Relaxed structures from a DFT study of these cases:
- the sublimation Ga2(C4H11N2)2(Me)4(s) → Ga2(C4H11N2)2(Me)4(g) (C4H11N2 has SMILES CC(C)(C)N[NH-]); molecular crystal, 4 formula units per primitive cell, an ordered model of a disordered crystal
- the sublimation 1/2 Ga2(C4H11N2)2(Me)4(s) → GaC6H17N2(g) (C4H11N2 has SMILES CC(C)(C)N[NH-]); molecular crystal, 4 formula units per primitive cell, an ordered model of a disordered crystal
- solid Ga2(C4H11N2)2(Me)4 (C4H11N2 has SMILES CC(C)(C)N[NH-]); molecular crystal, 4 formula units per primitive cell, an ordered model of a disordered crystal
- gaseous Ga2(C4H11N2)2(Me)4 (C4H11N2 has SMILES CC(C)(C)N[NH-]); 4 formula units per primitive cell, an ordered model of a disordered crystal
- gaseous GaC6H17N2, the monomer of Ga2(C4H11N2)2(Me)4 (C4H11N2 has SMILES CC(C)(C)N[NH-]); 4 formula units per primitive cell, an ordered model of a disordered crystal

They can include metastable forms, forms that only their symmetry keeps from distorting, and reference structures, such as a clean host or a free molecule. Many lattices were held, and may come from another functional.

The crystal (GaC6H17N2), relaxed in rev-vdW-DF2 with the lattice free:
{"group": "Pca2_1", "cell": {"a": 24.127, "b": 6.364, "c": 11.586}, "sites": [["C", "4a", 0.0104, 0.954, 0.8494], ["C", "4a", 0.0205, 0.1704, 0.6691], ["C", "4a", 0.0208, 0.9465, 0.7192], ["C", "4a", 0.0769, 0.843, 0.6951], ["C", "4a", 0.0813, 0.4725, 0.3822], ["C", "4a", 0.0881, 0.4842, 0.9723], ["C", "4a", 0.1619, 0.0011, 0.3772], ["C", "4a", 0.1712, 0.0261, 0.9777], ["C", "4a", 0.1727, 0.3638, 0.652], ["C", "4a", 0.2296, 0.4661, 0.6361], ["C", "4a", 0.2298, 0.6861, 0.6913], ["C", "4a", 0.2432, 0.4837, 0.5074], ["Ga", "4a", 0.1219, 0.2407, 0.3064], ["Ga", "4a", 0.1296, 0.2579, 0.0513], ["H", "4a", 0.0101, 0.7946, 0.8859], ["H", "4a", 0.0103, 0.2027, 0.077], ["H", "4a", 0.0194, 0.7484, 0.1823], ["H", "4a", 0.0293, 0.9675, 0.3698], ["H", "4a", 0.0295, 0.1675, 0.5759], ["H", "4a", 0.0438, 0.0441, 0.8914], ["H", "4a", 0.0475, 0.5244, 0.325], ["H", "4a", 0.0508, 0.425, 0.9283], ["H", "4a", 0.0522, 0.2682, 0.7116], ["H", "4a", 0.0631, 0.4242, 0.4652], ["H", "4a", 0.0746, 0.6055, 0.0341], ["H", "4a", 0.0778, 0.6834, 0.7314], ["H", "4a", 0.0799, 0.9638, 0.1638], ["H", "4a", 0.0844, 0.8318, 0.6012], ["H", "4a", 0.1091, 0.6063, 0.3988], ["H", "4a", 0.1108, 0.9353, 0.7335], ["H", "4a", 0.1143, 0.5601, 0.9065], ["H", "4a", 0.1401, 0.4606, 0.6121], ["H", "4a", 0.1413, 0.9515, 0.4577], ["H", "4a", 0.1453, 0.884, 0.9715], ["H", "4a", 0.1619, 0.8665, 0.3174], ["H", "4a", 0.1627, 0.3469, 0.7446], ["H", "4a", 0.1691, 0.5405, 0.194], ["H", "4a", 0.172, 0.2067, 0.6122], ["H", "4a", 0.1847, 0.0667, 0.8896], ["H", "4a", 0.2005, 0.7907, 0.6464], ["H", "4a", 0.2054, 0.0365, 0.3979], ["H", "4a", 0.2082, 0.9898, 0.0296], ["H", "4a", 0.2113, 0.5784, 0.4636], ["H", "4a", 0.2167, 0.5624, 0.9929], ["H", "4a", 0.2177, 0.6789, 0.783], ["H", "4a", 0.2293, 0.763, 0.1857], ["H", "4a", 0.2413, 0.312, 0.2783], ["H", "4a", 0.2446, 0.3263, 0.4681], ["N", "4a", 0.0204, 0.1941, 0.1632], ["N", "4a", 0.0774, 0.1253, 0.1719], ["N", "4a", 0.1731, 0.3795, 0.1853], ["N", "4a", 0.2308, 0.3187, 0.1924]]}

A free molecule (12 C, 2 Ga, 34 H and 4 N atoms), relaxed in rev-vdW-DF2:
52
pbc="F F F"
H 2.409 -1.722 -0.438
H -2.494 1.691 0.511
H 2.528 -0.222 -3.236
H 3.3 -1.604 -4.022
H 3.866 -1.078 -2.415
H 1.025 -2.74 -4.25
H 0.226 -1.383 -3.43
H 0.022 -3.042 -2.801
H 3.529 -3.447 -1.515
H 2.981 -3.963 -3.128
H 1.942 -4.244 -1.698
H -3.188 1.377 4.13
H -2.376 0.074 3.255
H -3.805 0.874 2.535
H -0.969 2.642 4.286
H -0.063 3.047 2.798
H -0.144 1.359 3.378
H -3.658 3.294 1.72
H -2.11 4.176 1.847
H -3.048 3.783 3.319
H 2.798 -1.149 1.984
H 1.16 -1.836 2.091
H 1.671 -0.538 3.205
H 2.099 2.751 1.529
H 0.975 2.912 0.155
H 2.62 2.256 -0.096
H -2.767 -2.072 -0.135
H -1.148 -2.814 -0.306
H -2.181 -2.566 -1.739
H -1.512 0.786 -3.271
H -1.01 2.006 -2.067
H -2.676 1.382 -2.076
H 1.411 0.215 -1.629
H -1.363 -0.247 1.548
N 1.565 -1.738 -1.025
N -1.624 1.726 1.057
C 2.972 -1.213 -3.046
C 0.735 -2.345 -3.264
C 2.646 -3.542 -2.169
C -2.889 1.042 3.125
C -0.712 2.296 3.273
C -2.745 3.417 2.327
C 1.975 -2.181 -2.382
C -1.987 2.092 2.45
C 1.74 -0.904 2.169
C 1.762 2.28 0.594
C -1.872 -2.132 -0.776
C -1.621 1.104 -2.223
N 0.957 -0.427 -0.962
N -0.955 0.452 0.908
Ga 1.067 0.46 0.903
Ga -1.065 -0.345 -0.997

A free molecule (12 C, 2 Ga, 34 H and 4 N atoms), relaxed in rev-vdW-DF2:
52
pbc="F F F"
H 2.408 -1.735 -0.499
H -2.467 1.701 0.548
H 3.528 -3.406 -1.658
H 2.956 -3.867 -3.279
H 1.941 -4.203 -1.844
H 3.261 -1.477 -4.087
H 3.839 -1 -2.469
H 2.487 -0.127 -3.249
H 0 -2.969 -2.882
H 0.984 -2.614 -4.331
H 0.191 -1.288 -3.454
H -3.006 3.748 3.391
H -3.613 3.297 1.779
H -2.053 4.153 1.931
H -3.187 1.331 4.158
H -2.39 0.031 3.265
H -3.802 0.866 2.551
H -0.029 2.975 2.873
H -0.139 1.279 3.422
H -0.95 2.558 4.348
H 2.758 -1.287 1.966
H 1.103 -1.938 2.05
H 1.645 -0.69 3.207
H 2.14 2.65 1.642
H 1.035 2.871 0.26
H 2.669 2.189 0.01
H -2.773 -2.064 -0.169
H -1.159 -2.809 -0.362
H -2.194 -2.52 -1.785
H -1.52 0.864 -3.239
H -0.993 2.05 -2.011
H -2.666 1.446 -2.019
H 1.41 0.251 -1.6
H -1.379 -0.277 1.553
N 1.559 -1.726 -1.079
N -1.6 1.71 1.101
C 2.634 -3.482 -2.3
C 2.94 -1.121 -3.096
C 0.705 -2.255 -3.329
C -2.702 3.395 2.394
C -2.887 1.009 3.149
C -0.692 2.227 3.331
C 1.955 -2.117 -2.455
C -1.965 2.056 2.497
C 1.706 -1.023 2.16
C 1.804 2.212 0.691
C -1.881 -2.112 -0.813
C -1.615 1.158 -2.182
N 0.954 -0.418 -0.96
N -0.953 0.428 0.931
Ga 1.07 0.397 0.937
Ga -1.067 -0.324 -0.993

A free molecule (6 C, 1 Ga, 17 H and 2 N atoms), relaxed in rev-vdW-DF2:
26
pbc="F F F"
H 0.659 -0.292 1.783
H 0.496 -2.033 0.172
H 3.754 2.374 1.505
H 2.357 2.021 2.559
H 2.312 3.402 1.429
H 1.528 2.175 -2.186
H 1.686 0.396 -2.245
H 3.14 1.437 -2.092
H -2.978 -1.159 1.283
H -1.557 -0.364 1.989
H -1.572 -2.14 1.77
H -2.803 0.377 -0.758
H -1.283 0.434 -1.701
H -1.357 1.16 -0.071
H -1.404 -3.141 -0.569
H -1.294 -2.064 -1.989
H -2.823 -2.191 -1.068
N 0.86 -0.16 0.786
N 0.212 -1.077 -0.076
Ga 1.906 1.213 0.152
C 2.655 2.365 1.558
C 2.089 1.312 -1.795
C -1.877 -1.18 1.322
C -1.706 0.32 -0.691
C -1.726 -2.171 -0.982
C -1.275 -1.017 -0.084
